Relaxed structures from a DFT study of Cl substituting for Co at the Σ9 (221)[1-10] symmetric tilt grain boundary in fluorite CoSi2

They can include metastable forms and reference structures, such as a clean host or a free molecule. Learned potentials proposed many of the starting structures, and made any amorphous part.

A periodic cell (ClCo83Si168), relaxed in r2SCAN with the first 42 atoms held:
252
Lattice="11.276 0 0 0 11.276 0 0 0 24.9794" pbc="T T T"
Si 0.94 6.16 0.242
Si 4.698 6.16 0.242
Si 8.457 6.16 0.242
Co 2.819 4.987 0.597
Co 6.578 4.987 0.597
Co 10.336 4.987 0.597
Si 0.94 3.656 0.816
Si 4.698 3.656 0.816
Si 8.457 3.656 0.816
Si 2.819 9.243 1.074
Si 6.578 9.243 1.074
Si 10.336 9.243 1.074
Co 0.94 8.095 1.354
Co 4.698 8.095 1.354
Co 8.457 8.095 1.354
Si 2.819 6.859 1.876
Si 6.578 6.859 1.876
Si 10.336 6.859 1.876
Si 0.94 1.265 1.994
Si 4.698 1.265 1.994
Si 8.457 1.265 1.994
Si 0.94 6.903 22.986
Si 4.698 6.903 22.986
Si 8.457 6.903 22.986
Si 2.819 1.221 23.104
Si 6.578 1.221 23.104
Si 10.336 1.221 23.104
Co 0.94 2.457 23.626
Co 4.698 2.457 23.626
Co 8.457 2.457 23.626
Si 2.819 3.605 23.905
Si 6.578 3.605 23.905
Si 10.336 3.605 23.905
Si 0.94 9.294 24.164
Si 4.698 9.294 24.164
Si 8.457 9.294 24.164
Co 2.819 10.625 24.382
Co 6.578 10.625 24.382
Co 10.336 10.625 24.382
Si 0.94 0.522 24.738
Si 4.698 0.522 24.738
Si 8.457 0.522 24.738
Co 2.821 0.004 2.096
Co 6.578 0.003 2.103
Co 10.336 0.004 2.097
Si 2.822 4.382 2.744
Si 6.578 4.384 2.745
Si 10.335 4.382 2.744
Si 0.941 9.988 2.709
Si 4.7 9.985 2.712
Si 8.458 9.985 2.713
Co 0.941 3.136 3.108
Co 4.7 3.135 3.107
Co 8.457 3.135 3.108
Si 2.821 1.869 3.569
Si 6.579 1.869 3.569
Si 10.337 1.869 3.569
Si 0.941 7.499 3.603
Si 4.701 7.501 3.609
Si 8.456 7.502 3.61
Co 2.823 6.268 4.061
Co 6.579 6.269 4.067
Co 10.335 6.269 4.061
Si 2.821 10.663 4.402
Si 6.58 10.662 4.408
Si 10.34 10.664 4.402
Si 0.941 5.008 4.476
Si 4.701 5.004 4.49
Si 8.459 5.005 4.49
Co 0.943 9.413 4.87
Co 4.7 9.413 4.879
Co 8.461 9.415 4.88
Si 0.943 2.52 5.339
Si 4.705 2.52 5.344
Si 8.458 2.521 5.345
Si 2.821 8.158 5.37
Si 6.581 8.155 5.379
Si 10.34 8.159 5.37
Co 2.823 1.254 5.757
Co 6.582 1.258 5.762
Co 10.341 1.255 5.758
Si 4.705 0.005 6.216
Si 8.46 0.006 6.218
Si 2.83 5.638 6.24
Si 10.334 5.639 6.241
Si 0.945 11.274 6.219
Si 6.582 5.64 6.255
Co 0.944 4.387 6.696
Co 4.708 4.382 6.716
Co 8.458 4.383 6.716
Si 2.849 3.105 7.097
Si 6.584 3.108 7.12
Si 10.318 3.105 7.098
Si 0.946 8.777 7.077
Si 4.705 8.771 7.092
Si 8.463 8.772 7.093
Co 2.824 7.505 7.58
Co 6.585 7.51 7.594
Co 10.345 7.507 7.579
Si 2.826 0.64 7.985
Si 6.587 0.637 7.99
Si 10.347 0.64 7.987
Si 0.946 6.265 8.047
Si 4.719 6.264 8.043
Si 8.453 6.264 8.044
Co 0.949 10.644 8.421
Co 4.699 10.655 8.414
Co 8.475 10.656 8.415
Si 0.949 3.604 8.729
Si 4.744 3.757 8.878
Si 8.43 3.757 8.879
Si 2.833 9.417 8.862
Si 6.588 9.429 8.855
Si 10.342 9.417 8.863
Co 2.811 2.533 9.384
Co 6.587 2.508 9.386
Co 10.363 2.533 9.386
Si 4.706 1.252 9.744
Si 8.468 1.253 9.745
Si 2.857 6.952 9.721
Si 10.321 6.952 9.722
Si 0.949 1.225 9.754
Si 6.587 6.943 9.766
Co 4.685 5.677 10.362
Co 8.489 5.676 10.36
Si 6.587 4.403 10.516
Si 3.041 4.282 10.582
Si 10.129 4.279 10.589
Si 4.698 10.043 10.608
Si 8.481 10.043 10.609
Si 0.951 10.052 10.62
Co 2.815 8.766 11.131
Co 6.59 8.843 11.101
Co 10.363 8.766 11.132
Cl 0.949 4.744 11.361
Si 0.951 7.692 11.435
Si 4.736 7.685 11.444
Si 8.442 7.684 11.444
Si 2.837 1.931 11.691
Si 10.34 1.93 11.693
Si 6.589 1.965 11.68
Co 0.951 0.646 11.905
Co 4.702 0.627 11.898
Co 8.474 0.627 11.899
Si 2.827 10.71 12.252
Si 6.588 10.737 12.264
Si 10.35 10.71 12.253
Si 6.593 5.084 12.764
Si 3.028 5.107 12.881
Si 10.156 5.106 12.886
Co 0.953 6.163 13.02
Co 4.785 6.335 13.159
Co 8.398 6.335 13.16
Si 2.827 7.587 13.304
Si 10.353 7.588 13.303
Si 6.591 7.724 13.281
Si 0.953 2.026 13.589
Si 4.714 2.004 13.583
Si 8.466 2.003 13.584
Co 6.59 3.145 13.876
Co 2.85 3.17 13.9
Co 10.33 3.168 13.904
Si 0.951 4.362 14.444
Si 4.764 4.399 14.426
Si 8.415 4.399 14.427
Si 2.825 10.006 14.499
Si 6.589 10.005 14.512
Si 10.354 10.007 14.499
Co 0.951 11.268 14.616
Co 4.71 11.252 14.615
Co 8.467 11.252 14.616
Si 2.834 1.272 15.231
Si 6.588 1.268 15.23
Si 10.342 1.271 15.232
Si 0.951 6.856 15.207
Si 4.714 6.886 15.308
Si 8.463 6.886 15.309
Co 2.811 8.113 15.584
Co 6.588 8.131 15.63
Co 10.365 8.113 15.583
Si 2.838 3.765 16.149
Si 0.949 9.39 16.072
Si 4.696 9.387 16.078
Si 8.478 9.387 16.078
Si 6.588 3.758 16.154
Si 10.338 3.764 16.15
Co 0.95 5 16.587
Co 4.713 4.998 16.603
Co 8.462 4.998 16.604
Si 0.949 0.603 16.92
Si 4.705 0.599 16.919
Si 8.469 0.599 16.92
Si 2.825 6.262 17.009
Si 6.587 6.265 17.032
Si 10.349 6.262 17.009
Co 2.828 1.849 17.398
Co 6.586 1.842 17.393
Co 10.344 1.849 17.399
Si 2.822 8.736 17.845
Si 10.348 8.736 17.845
Si 0.947 3.11 17.9
Si 4.708 3.105 17.904
Si 8.463 3.104 17.904
Si 6.585 8.742 17.866
Co 0.946 10.002 18.258
Co 4.7 10.001 18.261
Co 8.468 10.001 18.262
Si 2.822 11.255 18.725
Si 6.583 11.251 18.725
Si 10.344 11.254 18.726
Si 0.946 5.638 18.776
Si 4.706 5.639 18.787
Si 8.462 5.639 18.787
Co 2.825 6.892 19.226
Co 6.583 6.894 19.239
Co 10.341 6.892 19.226
Si 2.823 2.509 19.608
Si 6.582 2.506 19.608
Si 10.342 2.509 19.609
Si 0.944 8.156 19.632
Si 4.701 8.157 19.637
Si 8.463 8.157 19.638
Co 0.944 3.77 20.108
Co 4.703 3.767 20.111
Co 8.461 3.767 20.111
Si 0.943 10.634 20.48
Si 4.7 10.635 20.482
Si 8.461 10.634 20.482
Si 2.822 5.02 20.579
Si 6.58 5.019 20.583
Si 10.339 5.02 20.579
Co 2.82 0.621 20.913
Co 6.58 0.62 20.913
Co 10.339 0.622 20.913
Si 0.941 1.854 21.37
Si 4.7 1.851 21.372
Si 8.458 1.851 21.372
Si 2.821 7.509 21.411
Si 6.58 7.51 21.418
Si 10.339 7.509 21.411
Co 0.941 8.773 21.874
Co 4.698 8.774 21.877
Co 8.46 8.773 21.877
Si 2.818 10.017 22.237
Si 6.578 10.017 22.237
Si 10.338 10.017 22.237
Si 0.941 4.346 22.271
Si 4.699 4.345 22.272
Si 8.458 4.345 22.273
Co 2.819 5.642 22.88
Co 6.578 5.642 22.885
Co 10.337 5.642 22.881

A periodic cell (ClCo83Si168), relaxed in r2SCAN with the first 42 atoms held:
252
Lattice="11.276 0 0 0 11.276 0 0 0 24.9794" pbc="T T T"
Si 0.94 6.16 0.242
Si 4.698 6.16 0.242
Si 8.457 6.16 0.242
Co 2.819 4.987 0.597
Co 6.578 4.987 0.597
Co 10.336 4.987 0.597
Si 0.94 3.656 0.816
Si 4.698 3.656 0.816
Si 8.457 3.656 0.816
Si 2.819 9.243 1.074
Si 6.578 9.243 1.074
Si 10.336 9.243 1.074
Co 0.94 8.095 1.354
Co 4.698 8.095 1.354
Co 8.457 8.095 1.354
Si 2.819 6.859 1.876
Si 6.578 6.859 1.876
Si 10.336 6.859 1.876
Si 0.94 1.265 1.994
Si 4.698 1.265 1.994
Si 8.457 1.265 1.994
Si 0.94 6.903 22.986
Si 4.698 6.903 22.986
Si 8.457 6.903 22.986
Si 2.819 1.221 23.104
Si 6.578 1.221 23.104
Si 10.336 1.221 23.104
Co 0.94 2.457 23.626
Co 4.698 2.457 23.626
Co 8.457 2.457 23.626
Si 2.819 3.605 23.905
Si 6.578 3.605 23.905
Si 10.336 3.605 23.905
Si 0.94 9.294 24.164
Si 4.698 9.294 24.164
Si 8.457 9.294 24.164
Co 2.819 10.625 24.382
Co 6.578 10.625 24.382
Co 10.336 10.625 24.382
Si 0.94 0.522 24.738
Si 4.698 0.522 24.738
Si 8.457 0.522 24.738
Co 2.82 0.007 2.096
Co 6.579 0.009 2.087
Co 10.338 0.007 2.097
Si 2.818 4.388 2.747
Si 6.578 4.385 2.745
Si 10.339 4.389 2.747
Si 0.941 9.988 2.709
Si 4.699 9.989 2.7
Si 8.46 9.989 2.7
Co 0.941 3.14 3.107
Co 4.697 3.139 3.102
Co 8.46 3.14 3.102
Si 2.819 1.878 3.57
Si 6.579 1.882 3.559
Si 10.34 1.878 3.57
Si 0.941 7.512 3.614
Si 4.698 7.504 3.608
Si 8.459 7.504 3.609
Co 2.819 6.275 4.067
Co 6.579 6.27 4.064
Co 10.34 6.275 4.068
Si 2.823 10.678 4.401
Si 6.581 10.676 4.39
Si 10.34 10.679 4.401
Si 0.942 5.011 4.494
Si 4.699 5.01 4.487
Si 8.461 5.01 4.488
Co 0.944 9.434 4.879
Co 4.705 9.428 4.861
Co 8.459 9.428 4.862
Si 0.945 2.54 5.349
Si 4.702 2.538 5.343
Si 8.464 2.538 5.343
Si 2.825 8.171 5.363
Si 6.582 8.166 5.352
Si 10.34 8.171 5.363
Co 6.584 1.273 5.742
Co 2.824 1.274 5.763
Co 10.344 1.274 5.764
Si 0.947 0.015 6.219
Si 4.711 0.018 6.186
Si 8.458 0.019 6.186
Si 6.584 5.64 6.255
Si 2.823 5.652 6.258
Si 10.344 5.653 6.259
Co 0.946 4.394 6.72
Co 4.699 4.387 6.708
Co 8.47 4.388 6.709
Si 2.828 3.132 7.134
Si 6.585 3.13 7.105
Si 10.343 3.132 7.135
Si 0.947 8.799 7.086
Si 4.71 8.78 7.065
Si 8.459 8.781 7.065
Co 2.829 7.541 7.575
Co 6.586 7.53 7.559
Co 10.342 7.542 7.576
Si 2.852 0.658 7.965
Si 6.587 0.655 7.956
Si 10.322 0.659 7.966
Si 0.949 6.301 8.033
Si 4.71 6.283 8.027
Si 8.463 6.283 8.029
Co 4.705 10.67 8.387
Co 8.471 10.67 8.387
Co 0.95 10.689 8.463
Si 2.859 9.429 8.844
Si 6.588 9.424 8.827
Si 10.318 9.43 8.845
Si 0.949 3.825 8.901
Si 4.709 3.784 8.889
Si 8.465 3.785 8.891
Co 2.808 2.513 9.435
Co 6.588 2.522 9.351
Co 10.367 2.513 9.437
Si 0.949 1.338 9.55
Si 4.726 1.272 9.692
Si 8.45 1.272 9.693
Si 2.838 6.966 9.745
Si 6.588 6.96 9.729
Si 10.336 6.966 9.746
Co 0.949 5.686 10.298
Co 4.72 5.683 10.29
Co 8.454 5.683 10.293
Si 2.835 4.481 10.434
Si 10.34 4.481 10.436
Si 6.587 4.418 10.462
Si 0.951 9.851 10.486
Si 4.752 10.066 10.546
Si 8.426 10.067 10.546
Co 2.831 8.847 11.139
Co 6.589 8.836 11.103
Co 10.347 8.848 11.138
Si 0.95 7.635 11.44
Si 4.72 7.663 11.404
Si 8.459 7.663 11.405
Si 6.588 2.061 11.686
Si 3.096 2.251 11.696
Si 10.082 2.251 11.698
Co 4.725 0.711 11.857
Co 8.451 0.711 11.859
Cl 0.95 0.513 11.979
Si 6.588 10.778 12.224
Si 3.312 10.496 12.47
Si 9.866 10.497 12.471
Si 2.832 5.034 12.72
Si 6.592 5.043 12.735
Si 10.351 5.034 12.721
Co 0.953 6.232 13.083
Co 4.703 6.238 13.057
Co 8.48 6.239 13.059
Si 2.831 7.567 13.317
Si 6.591 7.557 13.268
Si 10.351 7.568 13.317
Si 4.754 1.997 13.623
Si 8.427 1.997 13.624
Si 0.952 1.963 13.795
Co 2.813 3.087 13.83
Co 10.367 3.088 13.831
Co 6.59 3.163 13.931
Si 0.952 4.39 14.377
Si 4.69 4.385 14.372
Si 8.489 4.385 14.373
Si 6.591 9.923 14.43
Co 4.731 11.201 14.532
Co 8.448 11.201 14.534
Si 2.752 10.035 14.635
Si 10.428 10.036 14.635
Co 0.953 0.023 14.97
Si 6.589 1.226 15.224
Si 0.953 6.849 15.241
Si 4.706 6.846 15.219
Si 8.476 6.846 15.221
Si 2.88 1.247 15.258
Si 10.299 1.247 15.258
Co 2.832 8.09 15.606
Co 6.59 8.081 15.576
Co 10.348 8.09 15.606
Si 2.831 3.745 16.119
Si 10.348 3.745 16.12
Si 6.59 3.758 16.145
Si 4.719 9.355 16.059
Si 8.459 9.356 16.059
Si 0.951 9.296 16.183
Co 0.951 4.977 16.568
Co 4.701 4.981 16.566
Co 8.475 4.981 16.568
Si 4.722 0.574 16.919
Si 8.454 0.574 16.92
Si 2.826 6.241 17.007
Si 6.587 6.241 16.995
Si 10.348 6.241 17.008
Si 0.949 0.631 17.105
Co 6.586 1.825 17.383
Co 2.861 1.852 17.417
Co 10.312 1.852 17.418
Si 6.587 8.713 17.83
Si 0.947 3.104 17.894
Si 4.724 3.112 17.899
Si 8.447 3.11 17.9
Si 2.832 8.714 17.869
Si 10.341 8.713 17.869
Co 4.709 9.982 18.243
Co 8.461 9.982 18.243
Co 0.947 9.974 18.327
Si 2.838 11.237 18.741
Si 6.584 11.235 18.726
Si 10.33 11.237 18.742
Si 0.948 5.619 18.764
Si 4.705 5.624 18.76
Si 8.466 5.624 18.761
Co 2.825 6.869 19.23
Co 6.584 6.877 19.216
Co 10.344 6.869 19.231
Si 2.833 2.509 19.621
Si 6.583 2.496 19.601
Si 10.333 2.509 19.621
Si 4.705 8.14 19.63
Si 8.46 8.14 19.63
Si 0.945 8.124 19.661
Co 0.944 3.754 20.105
Co 4.711 3.765 20.107
Co 8.452 3.765 20.107
Si 0.942 10.631 20.517
Si 4.704 10.624 20.475
Si 8.457 10.624 20.475
Si 2.824 5.006 20.579
Si 6.58 5.018 20.579
Si 10.337 5.006 20.579
Co 2.827 0.618 20.918
Co 6.58 0.613 20.91
Co 10.332 0.618 20.919
Si 0.941 1.845 21.377
Si 4.704 1.85 21.373
Si 8.454 1.85 21.372
Si 2.822 7.501 21.411
Si 6.58 7.502 21.404
Si 10.338 7.501 21.411
Co 0.941 8.767 21.887
Co 4.7 8.768 21.868
Co 8.458 8.768 21.868
Si 2.822 10.011 22.239
Si 6.578 10.011 22.238
Si 10.335 10.011 22.239
Si 0.942 4.343 22.267
Si 4.702 4.344 22.27
Si 8.456 4.345 22.27
Co 2.82 5.638 22.88
Co 6.578 5.642 22.882
Co 10.337 5.638 22.879

A slab (ClCo83Si168), relaxed in r2SCAN with the first 42 atoms held:
252
Lattice="11.276 0 0 0 11.276 0 0 0 37.57" pbc="T T F"
Si 0.838 6.887 16.794
Si 4.597 6.887 16.794
Si 8.356 6.887 16.794
Si 2.748 1.218 16.913
Si 6.507 1.218 16.913
Si 10.266 1.218 16.913
Co 0.875 2.453 17.428
Co 4.633 2.453 17.428
Co 8.392 2.453 17.428
Si 2.754 3.601 17.701
Si 6.513 3.601 17.701
Si 10.271 3.601 17.701
Si 0.875 9.292 17.97
Si 4.634 9.292 17.97
Si 8.392 9.292 17.97
Co 2.731 10.625 18.199
Co 6.49 10.625 18.199
Co 10.249 10.625 18.199
Si 0.838 0.519 18.541
Si 4.596 0.519 18.541
Si 8.355 0.519 18.541
Si 1.045 6.157 19.025
Si 4.804 6.157 19.025
Si 8.562 6.157 19.025
Co 2.91 4.987 19.367
Co 6.669 4.987 19.367
Co 10.427 4.987 19.367
Si 1.008 3.654 19.596
Si 4.766 3.654 19.596
Si 8.525 3.654 19.596
Si 2.888 9.239 19.865
Si 6.646 9.239 19.865
Si 10.405 9.239 19.865
Co 1.008 8.091 20.138
Co 4.767 8.091 20.138
Co 8.525 8.091 20.138
Si 2.893 6.856 20.653
Si 6.652 6.856 20.653
Si 10.41 6.856 20.653
Si 1.044 1.249 20.772
Si 4.803 1.249 20.772
Si 8.562 1.249 20.772
Si 2.748 5.024 6.491
Si 6.506 5.024 6.491
Si 10.265 5.024 6.491
Co 0.868 6.328 6.803
Co 4.626 6.328 6.803
Co 8.385 6.328 6.803
Si 2.748 7.515 7.316
Si 6.506 7.515 7.316
Si 10.265 7.515 7.316
Si 0.868 1.932 7.374
Si 4.626 1.932 7.374
Si 8.385 1.932 7.374
Co 2.746 3.15 7.702
Co 6.505 3.15 7.702
Co 10.263 3.15 7.702
Si 0.867 4.425 8.098
Si 4.625 4.425 8.098
Si 8.384 4.425 8.098
Si 2.746 10.045 8.156
Si 6.505 10.045 8.155
Si 10.264 10.045 8.156
Co 0.866 11.248 8.526
Co 4.625 11.248 8.526
Co 8.383 11.248 8.527
Si 2.746 1.25 8.993
Si 6.505 1.25 8.993
Si 10.263 1.25 8.993
Si 0.869 6.908 9.007
Si 4.627 6.908 9.007
Si 8.386 6.908 9.007
Co 2.748 8.148 9.487
Co 6.506 8.148 9.487
Co 10.265 8.148 9.487
Si 2.746 3.778 9.894
Si 6.504 3.778 9.894
Si 10.263 3.778 9.894
Si 0.867 9.398 9.897
Si 4.626 9.398 9.897
Si 8.384 9.398 9.897
Co 0.866 5.031 10.329
Co 4.624 5.031 10.329
Co 8.383 5.031 10.329
Si 0.864 0.62 10.74
Si 4.622 0.62 10.74
Si 8.381 0.62 10.74
Si 2.744 6.264 10.802
Si 6.502 6.264 10.802
Si 10.261 6.264 10.802
Co 2.742 1.88 11.198
Co 6.501 1.88 11.198
Co 10.259 1.88 11.198
Si 0.861 3.137 11.651
Si 4.62 3.137 11.652
Si 8.379 3.137 11.652
Si 2.741 8.77 11.697
Si 6.499 8.77 11.698
Si 10.258 8.77 11.697
Co 0.862 10.028 12.105
Co 4.62 10.028 12.105
Co 8.379 10.028 12.105
Si 2.741 0.001 12.517
Si 6.499 0.001 12.517
Si 10.258 0.001 12.517
Si 0.86 5.641 12.553
Si 4.619 5.641 12.553
Si 8.377 5.641 12.553
Co 2.739 6.887 13.025
Co 6.497 6.887 13.025
Co 10.256 6.887 13.025
Si 2.738 2.519 13.41
Si 6.497 2.519 13.41
Si 10.255 2.519 13.41
Si 0.857 8.155 13.439
Si 4.616 8.155 13.439
Si 8.375 8.155 13.439
Co 0.857 3.772 13.885
Co 4.615 3.772 13.885
Co 8.374 3.772 13.885
Si 0.859 10.637 14.316
Si 4.618 10.637 14.316
Si 8.376 10.637 14.316
Si 2.734 5.017 14.364
Si 6.493 5.017 14.365
Si 10.251 5.017 14.364
Co 2.738 0.627 14.717
Co 6.497 0.627 14.717
Co 10.255 0.627 14.717
Si 0.858 1.861 15.167
Si 4.617 1.861 15.167
Si 8.375 1.861 15.167
Si 2.726 7.503 15.214
Si 6.485 7.503 15.214
Si 10.244 7.503 15.214
Co 0.851 8.763 15.686
Co 4.61 8.762 15.686
Co 8.369 8.763 15.686
Si 2.732 10.016 16.049
Si 6.491 10.016 16.049
Si 10.25 10.016 16.049
Si 0.854 4.339 16.059
Si 4.613 4.339 16.059
Si 8.372 4.339 16.059
Co 2.722 5.628 16.665
Co 6.481 5.628 16.667
Co 10.239 5.628 16.666
Co 2.921 11.268 20.895
Co 6.68 11.269 20.889
Co 10.438 11.268 20.904
Si 2.908 4.377 21.518
Si 6.668 4.376 21.517
Si 10.428 4.376 21.52
Si 1.032 9.978 21.508
Si 4.789 9.979 21.501
Si 8.549 9.979 21.5
Co 1.033 3.125 21.879
Co 4.79 3.125 21.88
Co 8.552 3.123 21.88
Si 6.676 1.867 22.343
Si 2.916 1.864 22.354
Si 10.438 1.865 22.365
Si 1.028 7.499 22.401
Si 4.786 7.494 22.397
Si 8.544 7.495 22.398
Co 2.907 6.263 22.848
Co 6.667 6.258 22.85
Co 10.425 6.262 22.849
Si 2.914 10.659 23.202
Si 6.673 10.655 23.191
Si 10.433 10.663 23.209
Si 1.03 4.996 23.263
Si 4.786 4.996 23.26
Si 8.55 4.994 23.259
Co 1.037 9.414 23.684
Co 4.795 9.409 23.669
Co 8.553 9.412 23.669
Si 1.04 2.519 24.127
Si 4.792 2.517 24.127
Si 8.56 2.513 24.129
Si 6.674 8.156 24.144
Si 10.432 8.159 24.146
Si 2.916 8.156 24.153
Co 6.673 1.25 24.526
Co 2.916 1.252 24.545
Co 10.44 1.257 24.565
Si 1.04 0.001 25.024
Si 4.795 0 25.003
Si 8.557 0.006 24.999
Si 2.909 5.637 25.049
Si 6.678 5.622 25.049
Si 10.438 5.635 25.052
Co 1.032 4.375 25.475
Co 4.785 4.38 25.474
Co 8.572 4.371 25.473
Si 2.916 3.118 25.906
Si 6.676 3.13 25.852
Si 10.441 3.111 25.946
Si 1.042 8.785 25.916
Si 4.8 8.774 25.899
Si 8.558 8.772 25.897
Co 2.924 7.524 26.364
Co 6.68 7.513 26.351
Co 10.437 7.525 26.353
Si 6.682 0.625 26.742
Si 2.922 0.622 26.756
Si 10.442 0.651 26.791
Si 1.044 6.266 26.804
Si 4.799 6.259 26.82
Si 8.559 6.26 26.81
Co 1.041 10.671 27.248
Co 4.802 10.664 27.222
Co 8.563 10.666 27.212
Si 6.684 9.405 27.646
Si 1.056 3.767 27.677
Si 4.772 3.758 27.686
Si 8.567 3.753 27.681
Si 2.919 9.409 27.676
Si 10.442 9.407 27.669
Co 6.679 2.518 28.046
Co 2.874 2.46 28.143
Co 10.463 2.502 28.25
Si 4.838 1.258 28.533
Si 8.524 1.264 28.528
Si 1.041 1.217 28.599
Si 2.936 6.931 28.577
Si 6.673 6.887 28.554
Si 10.443 6.924 28.561
Co 1.064 5.632 29.006
Co 4.79 5.628 29.036
Co 8.563 5.636 29.022
Si 10.446 4.487 29.327
Si 6.685 4.412 29.394
Si 8.54 10.035 29.414
Si 4.829 10.061 29.428
Si 2.922 4.429 29.455
Si 1.029 10.125 29.494
Co 6.679 8.772 29.837
Co 2.883 8.845 29.907
Co 10.476 8.809 29.889
Si 6.709 1.883 30.241
Si 1.046 7.535 30.169
Si 4.783 7.593 30.201
Si 8.576 7.583 30.197
Si 3.201 2.052 30.275
Si 10.455 1.765 30.351
Co 8.553 0.66 30.722
Co 4.829 0.705 30.787
Si 6.686 10.658 31.045
Si 3.12 10.63 31.124
Si 10.268 10.593 31.109
Cl 0.281 2.65 31.921
